Relaxed structures: amorphous SiO2/HfO2 with an oxide layer of 75% Ag and 25% Ge

Each slab has the added oxide between SiO2 below and HfO2 above. Learned potentials melted, quenched and relaxed it. DFT then relaxed only its middle, for up to 12 steps.

A slab (Ag6Ge2Hf24O103Si24), relaxed in r2SCAN:
159
Lattice="10.5 0 0 0 10.5 0 0 0 29" pbc="T T F"
O 3.003 5.303 5.351
O 2.218 7.992 5.385
O 0.328 6.162 5.584
O 0.389 10.054 5.621
O 3.007 0.001 5.914
O 3.948 2.685 5.905
Si 1.937 6.441 5.889
O 8.006 0.011 6.042
O 5.602 4.932 6.131
O 9.13 8.247 6.11
Si 1.809 9.397 6.147
Si 4.059 4.326 6.197
O 8.254 5.712 6.349
Si 9.46 9.825 6.405
Si 9.542 6.713 6.462
Si 3.913 1.186 6.624
O 5.473 0.71 6.78
Si 6.841 5.403 7.129
Si 6.946 0.243 7.286
O 2.064 6.485 7.514
O 3.537 4.511 7.678
O 1.465 8.93 7.709
O 9.767 10.467 7.895
O 6.519 6.773 7.952
O 10.076 6.903 7.989
O 3.166 1.264 8.069
O 7.665 1.368 8.237
O 7.048 4.171 8.184
O 6.835 9.361 8.156
Si 1.074 7.456 8.35
Si 9.141 1.09 8.911
Si 6.793 7.977 9.011
O 10.055 2.446 9.147
Si 3.698 4.184 9.219
O 2.313 3.439 9.476
O 5.066 3.373 9.532
Si 2.924 0.845 9.651
Si 6.618 3.817 9.74
O 3.294 9.753 9.703
Si 0.892 2.859 9.943
O 1.133 6.941 9.901
O 8.094 7.721 9.929
O 5.494 8.184 10.003
O 3.739 5.535 10.084
O 1.433 1.298 10.196
O 8.882 0.514 10.373
O 7.579 2.811 10.598
O 0.331 4.231 10.698
Si 4.229 8.906 10.736
O 3.872 1.506 10.779
O 6.582 5.099 10.757
O 6.322 0.639 10.953
Si 0.628 5.819 11.022
Si 7.743 1.3 11.223
O 3.31 7.772 11.387
Si 3.391 6.196 11.5
Si 8.543 7.53 11.477
O 9.738 6.433 11.608
Si 4.961 0.906 11.825
O 1.929 5.727 12.037
O 4.569 9.823 12.031
O 8.976 8.935 12.105
Si 6.32 5.575 12.285
O 7.194 7.006 12.306
O 4.672 5.853 12.492
O 8.251 0.98 12.74
O 5.17 1.851 13.071
Si 9.121 10.139 13.206
O 0.163 0.068 13.381
O 6.746 4.718 13.561
Ag 6.314 8.51 13.787
Ag 3.261 2.388 14.038
Ag 4.272 6.676 14.623
O 8.518 9.551 14.569
O 2.437 10.144 14.637
Si 1.028 0.388 14.741
O 1.156 2.017 14.945
Ag 6.699 1.314 14.957
Ag 7.25 6.156 15.103
O 5.524 9.867 15.127
Ag 5.501 3.94 15.266
O 4.096 1.521 16.002
Hf 3.856 9.915 16.034
O 8.513 2.28 16.118
O 0.111 4.471 16.077
O 10.496 7.367 16.056
O 0.149 10.496 16.055
O 3.375 7.793 16.171
Hf 9.312 8.969 16.364
O 7.654 7.687 16.451
Hf 0.048 2.611 16.583
Ge 0.172 5.947 17.012
O 4.797 3.871 17.291
O 2.494 0.364 17.616
O 8.549 10.453 17.691
Hf 7.658 1.798 17.843
Hf 3.705 2.116 17.82
O 1.774 3.04 17.904
O 1.756 5.905 17.869
O 9.142 5.614 17.991
O 4.699 9.063 18.023
O 5.659 1.155 18.102
O 5.585 6.41 18.051
Hf 3.59 7.325 18.064
Hf 7.539 7.106 18.341
O 9.418 8.186 18.404
O 9.517 2.651 18.464
O 7.088 3.432 18.921
O 2.249 8.468 18.991
Hf 5.415 4.62 19.073
Ge 2.086 10.162 19.193
Hf 2.12 4.474 19.351
Hf 5.602 10.158 19.391
O 3.864 3.353 19.55
O 7.106 8.706 19.479
Hf 8.979 9.73 19.519
Hf 8.925 4.263 19.555
O 0.423 0.094 19.749
O 3.667 5.874 19.7
O 3.654 0.415 19.858
O 7.45 0.685 19.871
O 7.35 5.693 19.87
O 0.283 4.907 19.978
O 2.034 2.256 21.497
O 5.531 2.257 21.493
O 9.032 2.258 21.494
O 2.034 7.504 21.48
O 5.538 7.507 21.479
O 9.041 7.504 21.477
O 2.038 4.974 21.68
O 5.536 4.977 21.672
O 9.036 4.976 21.677
O 2.036 10.229 21.684
O 5.535 10.231 21.688
O 9.037 10.23 21.682
Hf 0.286 0.845 21.976
Hf 3.785 0.846 21.98
Hf 7.287 0.846 21.977
Hf 0.288 6.091 21.96
Hf 3.786 6.093 21.959
Hf 7.287 6.095 21.958
Hf 2.037 3.509 23.078
Hf 5.535 3.512 23.073
Hf 9.034 3.51 23.076
Hf 2.036 8.753 23.068
Hf 5.537 8.755 23.069
Hf 9.038 8.753 23.065
O 7.284 2.216 23.449
O 0.286 7.455 23.436
O 3.789 7.461 23.431
O 7.289 7.462 23.431
O 0.282 2.211 23.45
O 3.787 2.214 23.453
O 0.286 4.654 23.494
O 3.787 4.658 23.494
O 7.283 4.66 23.492
O 0.286 9.898 23.497
O 3.783 9.901 23.503
O 7.289 9.902 23.498

A slab (Ag6Ge2Hf24O103Si24), relaxed in r2SCAN:
159
Lattice="10.5 0 0 0 10.5 0 0 0 28" pbc="T T F"
O 7.656 1.917 5.224
O 2.867 2.865 5.189
O 5.545 3.432 5.155
O 0.218 3.483 5.151
O 0.972 0.906 5.287
O 0.403 8.743 5.344
O 8.999 10.304 5.344
O 10.279 6.094 5.461
O 8.203 4.44 5.56
Si 1.363 2.436 5.678
Si 7.058 3.302 5.772
Si 9.795 4.607 5.911
O 2.228 7.192 5.874
Si 0.024 10.211 5.865
Si 4.264 2.882 6.035
Si 7.805 0.562 6.089
Si 0.621 7.326 6.084
O 6.435 10.212 6.085
O 4.045 9.175 6.334
O 4.459 1.349 6.564
Si 3.308 7.849 6.883
Si 5.028 10.358 6.867
O 4.31 6.599 7.173
O 1.403 2.57 7.299
O 6.815 3.069 7.343
O 4.238 3.925 7.292
O 10.083 4.404 7.523
O 0.079 10.281 7.503
O 8.265 0.832 7.634
O 2.075 5.135 7.704
O 0.199 7.421 7.669
Si 3.682 5.298 7.926
Si 1.043 3.939 8.099
O 2.537 8.238 8.271
O 5.268 10.115 8.446
Si 9.358 0.05 8.555
Si 5.814 3.751 8.598
Si 1.14 7.766 8.968
O 4.753 5.045 9.14
O 8.762 9.109 9.051
O 5.07 2.442 9.216
O 1.245 3.56 9.617
O 7.03 4.193 9.581
O 9.77 0.941 9.828
O 1.144 6.367 9.813
Si 5.325 9.871 10.053
O 0.856 8.867 10.158
O 4.564 8.513 10.444
Si 8.111 8.739 10.499
O 6.849 9.752 10.613
Si 4.715 2.178 10.762
O 7.681 7.202 10.767
O 4.631 0.576 10.898
O 8.723 3.009 11.047
Si 1.747 3.29 11.124
Si 7.29 3.722 11.088
Si 9.711 1.764 11.226
O 3.3 2.833 11.223
O 3.225 6.468 11.3
Si 1.65 6.189 11.354
O 6 2.793 11.599
O 9.231 8.958 11.634
O 0.738 2.16 11.65
Si 0.322 8.733 11.732
Si 4.277 7.607 11.755
O 1.481 4.681 11.908
O 7.39 4.931 12.126
Si 7.189 6.526 12.188
O 5.617 6.851 12.25
O 0.781 7.242 12.226
O 9.167 0.975 12.505
O 0.817 9.789 12.854
O 3.602 8.375 12.989
O 7.923 7.034 13.519
Ge 10.275 0.435 13.766
Ag 5.29 3.035 13.946
Ag 4.268 10.023 14.014
Ag 3.816 6.591 14.337
O 0.782 1.459 14.738
Ag 2.391 2.997 14.671
Ag 7.065 0.609 14.887
O 4.062 4.573 15
Ge 8.905 6.694 14.955
O 9.134 0.198 15.067
O 4.997 1.108 15.082
O 10.068 7.982 15.113
Ag 1.852 8.404 15.075
O 9.353 5.032 15.219
O 8.11 7.142 16.488
O 2.999 6.868 16.648
Hf 10.221 1.14 16.691
O 0.826 2.989 16.793
O 5.971 3.027 16.848
O 0.785 9.831 16.792
O 3.438 9.905 16.838
O 3.471 2.724 16.888
Hf 4.565 4.564 16.931
O 5.593 6.399 16.922
O 5.941 9.725 16.936
Hf 4.71 1.098 17.116
Hf 9.966 4.476 17.095
O 0.256 6.397 17.182
Hf 9.83 8.328 17.232
O 8.827 2.563 17.262
Hf 4.478 8.163 17.296
O 8.882 10.275 17.578
O 8.363 4.844 18.259
Hf 7.132 6.462 18.299
Hf 2.1 2.878 18.408
Hf 7.21 3.082 18.38
O 3.126 4.761 18.354
Hf 1.905 6.459 18.361
Hf 2.068 9.952 18.424
Hf 7.215 9.752 18.458
O 3.296 1.105 18.726
O 0.691 1.175 18.711
O 6.211 1.174 18.74
O 8.39 8.054 18.715
O 3.174 8.178 18.8
O 0.665 4.556 18.876
O 5.906 4.67 18.855
O 5.848 8.112 18.891
O 0.651 8.261 18.859
O 1.818 2.913 20.522
O 7.067 2.912 20.52
O 1.819 6.414 20.523
O 7.069 6.414 20.522
O 1.819 9.912 20.521
O 7.069 9.912 20.522
O 4.54 2.911 20.716
O 9.791 2.91 20.715
O 4.54 6.409 20.717
O 9.791 6.41 20.717
O 4.541 9.908 20.717
O 9.79 9.91 20.717
Hf 0.404 1.16 21.004
Hf 5.654 1.16 21.004
Hf 0.406 4.659 21.005
Hf 5.654 4.659 21.005
Hf 0.405 8.161 21.005
Hf 5.655 8.159 21.006
Hf 3.068 2.908 22.105
Hf 8.318 2.908 22.105
Hf 3.068 6.408 22.108
Hf 8.319 6.408 22.107
Hf 3.069 9.907 22.107
Hf 8.319 9.908 22.105
O 1.773 1.162 22.479
O 4.214 1.158 22.528
O 7.022 1.163 22.478
O 9.464 1.158 22.528
O 1.772 4.662 22.479
O 4.214 4.658 22.531
O 7.023 4.662 22.477
O 9.464 4.658 22.53
O 1.772 8.164 22.481
O 4.213 8.156 22.53
O 7.022 8.162 22.481
O 9.463 8.158 22.529

A slab (Ag6Ge2Hf24O103Si24), relaxed in r2SCAN:
159
Lattice="10.5 0 0 0 10.5 0 0 0 29" pbc="T T F"
O 1.528 5.65 5.487
O 10.086 7.745 5.587
O 4.692 8.739 5.628
O 2.846 0.21 5.736
O 2.357 2.89 5.689
O 7.409 8.107 5.675
O 0.362 1.265 5.762
O 3.949 4.829 6.112
O 2.122 8.178 6.107
Si 2.369 4.428 6.242
Si 0.961 7.053 6.169
O 8.904 10.155 6.156
Si 1.901 1.433 6.25
Si 8.849 8.543 6.308
Si 3.306 9.261 6.334
O 8.444 2.309 6.388
O 6.804 4.389 6.401
Si 5.981 8.136 6.438
Si 9.491 1.085 6.608
Si 5.364 5.053 6.882
O 5.612 6.641 6.922
Si 8.04 3.655 7.211
O 9.398 4.539 7.463
O 1.598 4.3 7.698
O 0.579 6.617 7.686
O 6.166 9.104 7.746
O 1.927 1.31 7.883
O 8.875 8.168 7.882
O 3.611 9.394 7.934
O 9.86 1.13 8.195
Si 0.256 5.11 8.201
O 5.057 4.369 8.313
O 7.438 3.297 8.688
Si 4.966 9.235 8.825
Si 0.757 1.27 9
Si 6.053 3.748 9.406
Si 8.976 8.108 9.499
O 4.809 7.887 9.75
O 0.311 5.178 9.804
O 5.102 10.48 9.843
O 0.732 0.005 9.969
O 1.024 2.461 10.01
O 8.089 6.842 10.032
O 0.029 8.002 9.953
O 5.245 2.552 10.088
O 8.398 9.414 10.261
O 6.394 4.85 10.511
O 2.549 8.873 10.515
O 2.73 6.336 10.553
Si 0.971 9.114 10.704
Si 5.6 1.17 10.814
Si 3.58 7.692 10.813
O 7.213 1.081 10.973
Si 1.419 5.501 10.966
Si 7.397 5.902 11.155
Si 7.798 10.185 11.546
Si 1.121 2.761 11.587
O 1.985 4.125 11.55
O 8.592 5.064 11.919
O 10.091 2.786 12.093
O 6.539 9.347 12.143
O 0.595 6.115 12.215
O 0.635 9.112 12.249
O 5.016 1.21 12.33
O 4.139 7.807 12.338
O 6.567 6.574 12.354
O 1.975 1.972 12.724
O 8.787 0.027 12.771
Si 9.639 5.926 12.862
Ge 5.774 8.002 12.909
O 9.068 7.365 13.124
Hf 8.849 3.071 13.529
O 6.86 2.77 13.59
Si 5.38 2.095 13.655
Hf 9.826 9.108 13.714
O 4.164 3.186 13.797
Si 2.58 2.82 14.004
O 9.591 4.908 14.165
O 1.715 4.08 14.508
O 5.723 8.132 14.651
O 0.718 9.816 14.94
O 5.33 1.203 15.035
O 9.723 2.153 14.977
O 2.479 1.735 15.221
O 8.494 8.753 15.26
O 0.86 6.894 15.666
Hf 0.527 4.992 15.838
Ge 6.965 8.329 15.906
Hf 0.493 0.893 15.958
Ag 2.474 8.287 16.189
Ag 7.278 1.439 16.311
Hf 3.972 1.117 16.558
Ag 5.601 4.905 16.59
O 6.967 6.684 16.706
O 4.064 9.616 16.866
O 9.449 4.311 17.028
O 9.634 0.104 17.121
Ag 10.041 7.825 17.052
O 6.757 9.488 17.221
O 2.001 0.68 17.335
O 4.518 3.206 17.31
O 1.773 4.753 17.406
Ag 3.503 6.328 18.025
O 4.986 1.047 18.377
O 7.955 1.789 18.479
Hf 8.909 3.528 18.711
Hf 7.107 6.729 18.721
O 8.612 8.028 18.692
Hf 4.946 9.507 18.736
Hf 8.447 10.264 18.712
O 0.259 2.371 18.839
O 5.306 7.482 18.781
Hf 1.476 0.634 19.233
Hf 1.564 3.928 19.16
Hf 4.645 2.834 19.258
O 7.184 4.752 19.262
O 2.804 2.234 19.422
O 3.449 4.597 19.689
O 10.294 4.776 19.705
Ag 0.152 7.354 19.744
O 3.134 9.921 19.657
O 6.706 9.893 19.722
O 10.282 10.088 19.681
O 1.511 0.965 21.328
O 5.012 0.964 21.33
O 8.514 0.967 21.329
O 1.514 6.213 21.327
O 5.013 6.214 21.325
O 8.512 6.216 21.327
O 1.517 3.688 21.523
O 5.015 3.687 21.524
O 8.515 3.689 21.523
O 1.519 8.939 21.525
O 5.015 8.937 21.525
O 8.515 8.939 21.524
Hf 3.265 4.802 21.811
Hf 6.765 4.803 21.81
Hf 10.266 4.803 21.809
Hf 3.268 10.053 21.815
Hf 6.765 10.053 21.814
Hf 10.267 10.052 21.812
Hf 1.515 2.216 22.912
Hf 5.015 2.217 22.914
Hf 8.515 2.217 22.912
Hf 1.516 7.466 22.911
Hf 5.015 7.465 22.912
Hf 8.514 7.467 22.911
O 3.263 0.924 23.284
O 6.765 0.924 23.284
O 10.265 0.92 23.284
O 3.265 3.365 23.341
O 6.766 3.365 23.338
O 10.265 3.362 23.335
O 3.267 6.174 23.281
O 6.763 6.173 23.281
O 10.264 6.171 23.282
O 3.266 8.614 23.343
O 6.765 8.614 23.34
O 10.266 8.611 23.335

A slab (Ag6Ge2Hf24O103Si24), relaxed in r2SCAN:
159
Lattice="10.5 0 0 0 10.5 0 0 0 29" pbc="T T F"
O 2.196 9.582 5.422
O 3.457 1.497 5.561
O 4.907 9.695 5.581
O 2.229 6.995 5.707
O 3.56 4.339 5.804
O 10.252 8.343 5.938
Si 3.481 10.419 5.992
Si 1.383 8.343 6.141
O 7.583 8.795 6.192
Si 3.714 2.834 6.491
Si 2.72 5.62 6.471
O 10.402 2.577 6.702
Si 6.082 9.27 6.657
O 9.355 0.16 6.777
O 1.267 4.969 6.792
Si 9.071 9.065 6.848
O 5.261 2.635 7.012
O 6.335 0.138 7.473
Si 0.986 3.529 7.466
O 5.471 8.047 7.521
Si 9.438 1.567 7.558
O 2.467 2.821 7.588
O 3.37 10.364 7.633
O 7.912 2.169 7.711
O 3.667 6.087 7.718
O 1.453 8.596 7.747
Si 6.341 1.71 7.828
O 9.073 8.654 8.437
Si 4.519 7.212 8.53
Si 2.511 9.425 8.651
O 0.241 3.894 8.839
O 10.253 1.353 8.952
O 9.43 6.233 9.178
O 3.45 8.221 9.241
O 5.925 1.765 9.405
O 5.414 6.356 9.537
Si 8.984 7.706 9.718
O 1.857 10.403 9.721
Si 9.982 4.838 9.899
Si 0.733 0.991 10.182
O 7.466 7.792 10.271
O 8.633 4.134 10.492
O 1.402 2.326 10.772
Si 6.228 6.913 10.805
Si 6.321 1.687 10.943
O 9.94 8.172 10.934
O 0.514 4.853 11.16
O 10.441 0.229 11.358
O 7.587 0.747 11.434
O 6.465 3.185 11.53
Si 7.597 4.313 11.717
O 6.811 5.712 11.683
O 5.112 7.685 11.671
Si 1.322 3.576 11.837
O 5.318 0.894 12.017
Si 0.053 9.246 11.97
O 2.778 4.017 12.276
O 1.588 8.82 12.288
Si 6.728 0.306 12.797
Ag 3.894 2.39 13.129
O 0.412 2.984 13.077
O 8.312 4.316 13.161
O 6.663 9.252 13.175
Ge 5.285 8.201 13.332
Ag 4.404 5.14 13.377
O 9.803 9.31 13.413
Si 2.346 8.348 13.646
O 3.818 9.119 13.732
O 2.62 6.806 13.787
O 7.099 1.135 14.082
O 5.684 6.894 14.371
Ge 0.159 2.496 14.718
Si 8.059 4.079 14.737
Ag 1.633 5.3 14.769
Si 10.465 9.718 14.846
O 0.441 0.787 14.901
O 1.457 8.975 14.908
O 4.546 1.944 15.201
O 8.949 2.705 15.184
O 6.584 3.707 15.189
Ag 3.159 0.095 15.577
O 0.883 3.632 15.831
O 8.776 5.119 15.758
Ag 7.479 7.096 15.759
Hf 6.677 1.688 15.961
O 9.47 9.229 15.996
Ag 4.376 6.275 16.102
Si 4.086 2.732 16.539
O 6.557 10.305 16.599
O 3.557 4.258 16.654
O 2.881 2.021 17.391
Hf 9.284 3.901 17.418
O 5.313 2.311 17.505
O 7.908 2.322 17.574
O 3.983 10.306 17.783
O 0.722 7.818 17.898
O 4.077 7.802 17.868
O 7.544 7.993 17.912
O 0.621 10.285 17.926
O 0.314 2.518 17.986
Hf 1.945 3.827 18.005
Hf 9.478 8.988 17.994
Hf 5.737 9.228 18.047
O 0.31 5.072 18.141
Hf 2.321 9.304 18.355
O 8.324 5.119 18.583
O 8.995 0.108 19.142
O 2.523 5.536 19.091
O 5.722 5.591 19.087
Hf 4.121 1.476 19.203
O 5.936 0.24 19.317
Hf 0.334 1.195 19.423
Hf 7.477 1.639 19.442
Hf 0.723 6.563 19.412
Hf 4.167 6.599 19.522
Hf 7.415 6.563 19.451
O 2.334 0.35 19.647
O 2.467 2.905 19.747
O 9.386 7.641 19.752
O 9.261 2.586 19.927
O 5.779 2.666 19.922
O 2.308 7.968 19.882
O 5.789 8.04 19.857
O 0.56 9.764 21.441
O 4.057 9.763 21.44
O 7.559 9.763 21.442
O 0.56 4.516 21.458
O 4.06 4.514 21.46
O 7.562 4.516 21.459
O 0.562 1.993 21.649
O 4.065 1.99 21.649
O 0.561 7.237 21.641
O 4.062 7.238 21.643
O 7.561 7.237 21.642
O 7.564 1.992 21.651
Hf 2.313 3.106 21.945
Hf 5.813 3.106 21.946
Hf 9.312 3.108 21.945
Hf 2.311 8.355 21.925
Hf 5.812 8.354 21.925
Hf 9.312 8.353 21.925
Hf 0.562 0.518 23.028
Hf 4.063 0.516 23.028
Hf 7.563 0.518 23.029
Hf 0.561 5.774 23.038
Hf 4.061 5.775 23.039
Hf 7.561 5.774 23.039
O 2.309 4.482 23.414
O 5.811 4.482 23.413
O 9.31 4.482 23.414
O 2.313 9.729 23.393
O 5.81 9.729 23.392
O 9.314 9.727 23.393
O 2.313 1.668 23.465
O 5.814 1.667 23.467
O 9.313 1.666 23.467
O 2.31 6.924 23.458
O 5.811 6.924 23.46
O 9.311 6.923 23.46

A slab (Ag6Ge2Hf24O103Si24), relaxed in r2SCAN:
159
Lattice="10.5 0 0 0 10.5 0 0 0 29" pbc="T T F"
O 2.996 5.014 5.271
O 5.246 6.572 5.611
O 5.366 3.873 5.672
Si 4.455 5.193 5.974
O 0.257 4.085 6.235
O 7.318 8.254 6.206
Si 1.819 4.564 6.338
O 7.016 1.911 6.41
O 10.146 8.079 6.56
Si 5.887 7.631 6.696
O 3.101 0.407 6.792
Si 5.922 2.995 6.932
O 2.465 3.141 6.859
O 4.772 8.794 6.949
O 1.563 6.036 7.002
Si 8.675 8.676 7.044
O 8.685 10.321 7.093
Si 8.118 1.306 7.444
Si 0.922 7.451 7.441
O 2.119 8.527 7.378
Si 3.167 1.871 7.54
Si 3.418 9.474 7.525
O 9.255 2.443 7.555
O 4.248 5.209 7.631
O 4.739 2.2 7.688
Si 10.026 3.853 7.689
O 6.521 4.073 8.023
O 9.201 5.213 8.089
O 6.17 6.789 8.07
Si 5.619 5.339 8.542
O 8.483 7.932 8.469
O 0.644 3.569 8.842
O 7.323 1.287 8.859
O 0.328 7.123 8.934
O 2.486 1.594 8.995
Si 9.276 6.598 8.988
O 3.622 9.763 9.128
Si 1.102 2.248 9.697
O 10.23 1.321 9.81
Ag 6.588 9.092 9.811
O 5.299 5.247 10.088
Si 8.551 1.476 10.163
O 8.582 6.203 10.385
Si 3.598 9.916 10.723
O 8.192 0.065 10.92
O 8.367 2.775 10.994
Ag 4.932 7.068 10.982
O 2.083 9.451 11.135
O 1.723 2.63 11.175
Ag 6.553 3.801 11.167
O 3.79 0.944 11.251
O 4.768 9.086 11.452
O 8.1 8.259 11.846
Si 8.261 6.651 11.909
Si 2.786 1.85 12.137
Si 8.613 9.752 12.267
O 10.225 9.781 12.365
Si 1.308 9.796 12.494
O 6.897 6.028 12.569
O 9.567 6.226 12.771
O 1.829 0.783 12.987
O 3.687 2.683 13.166
Ag 5.835 9.294 13.535
O 1.757 8.758 13.627
O 7.902 10.207 13.605
O 5.466 4.517 13.805
Si 6.386 5.905 14.233
Si 4.428 3.436 14.434
Si 9.381 6.318 14.381
O 5.195 7.027 14.535
O 7.866 6.832 14.638
O 9.436 4.801 15.02
O 0.086 7.198 14.963
Ag 0.853 1.013 15.059
Si 1.33 8.215 15.08
O 3.156 4.173 15.153
Ag 8.56 0.628 15.416
O 5.117 2.451 15.531
O 2.688 7.593 15.681
O 6.59 5.215 15.858
Ge 4.383 7.633 15.972
Ge 8.144 4.335 16.067
O 0.822 9.409 16.054
O 7.839 2.657 16.196
O 0.989 2.769 16.288
Si 2.081 3.995 16.331
O 5.157 9.133 16.312
O 1.42 5.425 16.63
Hf 6.113 2.225 17.281
O 7.332 0.435 17.576
O 4.501 6.843 17.595
O 2.777 3.467 17.727
O 8.23 4.952 17.706
O 9.994 0.717 17.916
O 4.855 0.779 18.002
O 9.895 7.63 17.977
O 5.386 3.949 18.094
O 7.029 7.679 18.053
Hf 0.549 9.415 18.082
Hf 6.065 9.521 18.107
Hf 6.317 5.775 18.19
Hf 0.942 2.251 18.373
Hf 0.773 6.087 18.365
O 1.993 0.31 18.457
O 0.073 4.104 18.465
O 1.924 7.97 18.595
O 7.61 2.522 19.091
Hf 8.581 0.736 19.397
Hf 3.738 3.967 19.463
Hf 8.851 4.11 19.53
O 2.406 5.638 19.508
Hf 3.57 7.336 19.483
Hf 8.55 7.668 19.533
Hf 3.598 0.772 19.561
O 4.55 9.25 19.718
O 7.462 9.503 19.718
O 7.521 5.813 19.82
O 2.336 2.409 19.86
O 4.911 5.813 19.918
O 10.04 9.382 19.921
O 10.018 2.244 20.007
O 10.026 5.99 20.022
O 4.846 2.332 20.072
O 3.638 0.604 21.638
O 8.889 0.604 21.628
O 3.639 4.082 21.637
O 8.89 4.081 21.629
O 3.652 7.592 21.633
O 8.903 7.592 21.624
O 0.919 0.594 21.834
O 6.167 0.594 21.833
O 0.919 4.087 21.834
O 6.168 4.087 21.833
O 0.93 7.59 21.824
O 6.178 7.591 21.821
Hf 5.051 2.341 22.124
Hf 10.303 2.34 22.117
Hf 5.063 5.84 22.115
Hf 10.315 5.838 22.111
Hf 5.062 9.341 22.117
Hf 10.315 9.341 22.109
Hf 2.393 0.592 23.225
Hf 7.646 0.593 23.216
Hf 2.394 4.087 23.224
Hf 7.646 4.087 23.217
Hf 2.401 7.589 23.218
Hf 7.652 7.59 23.209
O 1.245 2.34 23.647
O 3.689 2.343 23.606
O 6.498 2.342 23.646
O 8.939 2.342 23.597
O 1.256 5.843 23.642
O 3.697 5.84 23.588
O 6.507 5.845 23.637
O 8.947 5.839 23.579
O 1.255 9.337 23.64
O 3.697 9.343 23.589
O 6.508 9.338 23.639
O 8.948 9.344 23.578

A slab (Ag6Ge2Hf24O103Si24), relaxed in r2SCAN:
159
Lattice="10.5 0 0 0 10.5 0 0 0 29" pbc="T T F"
O 10.183 8.895 5.345
O 0.717 1.18 5.569
O 9.416 6.224 5.617
O 10.373 3.712 5.694
O 7.665 4.291 5.966
Si 0.645 10.102 6.04
O 4.187 0.811 6.063
O 5.076 3.48 6.108
Si 9.2 7.764 6.111
O 2.51 2.918 6.245
O 7.568 8.087 6.165
O 2.205 9.547 6.196
Si 9.216 4.729 6.27
Si 0.905 2.618 6.371
O 4.89 8.663 6.518
Si 3.995 2.358 6.637
Si 6.223 4.49 6.714
O 5.842 6.102 6.676
Si 3.746 9.859 6.737
Si 6.169 7.696 6.974
O 10.27 10.38 7.374
O 9.73 7.758 7.646
O 9.373 4.705 7.9
O 0.59 2.769 7.991
O 6.368 3.982 8.242
O 4.166 2.169 8.257
Si 9.988 9.17 8.387
O 3.679 10.112 8.357
O 6.127 0.39 8.539
O 6.428 7.874 8.597
Si 10.389 3.931 8.913
Si 4.596 0.791 9.02
O 0.977 9.071 9.008
O 8.571 9.499 9.065
Ag 1.32 1.276 9.621
Si 7.268 10.343 9.633
Si 6.074 4.436 9.791
O 0.878 4.739 9.813
O 9.555 2.975 9.899
O 5.935 5.99 9.941
O 2.017 6.819 10.242
Si 6.202 7.642 10.241
O 7.809 1.145 10.447
O 4.706 3.8 10.444
Si 1.367 8.293 10.404
O 4.459 0.933 10.573
O 6.529 9.317 10.583
O 7.226 3.768 10.71
Si 8.323 2.613 10.899
O 4.698 7.849 10.958
Si 1.542 5.502 11.062
O 10.428 8.202 11.198
O 7.351 7.231 11.433
O 2.43 8.982 11.384
O 2.079 1.105 11.65
O 2.577 4.495 11.742
Si 4.088 3.922 11.922
Si 3.635 1.025 11.953
Si 3.867 8.62 12.061
O 0.596 5.993 12.307
Ag 0.314 1.87 12.448
O 8.866 2.65 12.409
Si 10.446 7.448 12.646
O 4.086 2.445 12.654
O 4.163 10.129 12.703
O 4.841 4.997 12.861
Si 7.458 7.603 12.962
O 9.013 7.208 13.399
O 3.967 7.573 13.387
O 7.28 9.169 13.378
O 0.834 8.372 13.637
Si 4.88 6.233 13.903
O 6.429 6.773 13.922
Ag 8.086 3.285 14.248
O 9.441 10.473 14.231
Si 7.869 10.117 14.557
O 1.732 0.524 14.69
O 6.926 0.945 14.675
Ge 0.518 9.785 14.651
Ag 4.617 9.169 14.923
O 4.403 5.761 15.359
O 4.497 2.946 15.68
Ag 9.32 7.101 15.769
Ge 5.944 1.766 15.94
O 7.817 9.27 15.947
O 4.507 0.578 15.994
Hf 2.696 1.742 16.013
O 1.347 3.222 16.027
O 7.049 3.256 16.146
O 0.463 8.978 16.19
Hf 4.396 4.536 16.989
O 2.114 0.456 17.546
O 6.58 0.949 17.484
O 9.967 5.791 17.466
O 2.598 5.408 17.6
O 6.098 5.684 17.552
Ag 4.414 9.531 17.571
Hf 0.83 4.162 17.664
O 9.578 0.514 17.779
O 9.427 3.314 17.759
O 3.137 2.843 17.883
Hf 7.556 4.17 17.941
Hf 7.835 9.79 17.885
Hf 0.578 9.612 18.062
O 5.655 3.353 18.326
O 9.311 8.53 18.49
O 4.134 7.796 18.745
O 6.63 8.532 18.724
O 1.165 7.944 19.021
Hf 2.492 1.551 19.246
Hf 2.662 6.591 19.245
Hf 9.79 6.741 19.207
Hf 5.905 6.806 19.216
Hf 6.132 1.703 19.335
Hf 9.543 1.875 19.254
O 0.877 2.831 19.251
O 7.896 5.779 19.546
O 7.79 2.947 19.567
O 7.805 0.403 19.738
O 4.347 0.714 19.702
O 0.843 5.477 19.735
O 0.822 0.314 19.785
O 4.345 5.497 19.808
O 2.593 1.536 21.398
O 6.092 1.533 21.398
O 9.598 1.538 21.4
O 2.591 6.785 21.396
O 6.095 6.782 21.394
O 9.603 6.788 21.397
O 2.589 4.258 21.595
O 6.091 4.256 21.591
O 9.593 4.259 21.591
O 2.594 9.509 21.598
O 6.092 9.506 21.592
O 9.595 9.508 21.597
Hf 0.844 0.124 21.884
Hf 4.342 0.122 21.883
Hf 7.842 0.12 21.884
Hf 0.842 5.375 21.881
Hf 4.34 5.37 21.877
Hf 7.841 5.371 21.879
Hf 2.588 2.785 22.983
Hf 6.089 2.784 22.983
Hf 9.592 2.787 22.984
Hf 2.593 8.034 22.983
Hf 6.092 8.032 22.981
Hf 9.595 8.036 22.985
O 0.842 1.494 23.356
O 4.34 1.489 23.356
O 7.838 1.489 23.355
O 0.838 3.936 23.41
O 4.341 3.93 23.404
O 7.84 3.931 23.406
O 0.842 6.742 23.357
O 4.344 6.737 23.35
O 7.843 6.739 23.35
O 0.845 9.184 23.413
O 4.344 9.179 23.408
O 7.841 9.181 23.409
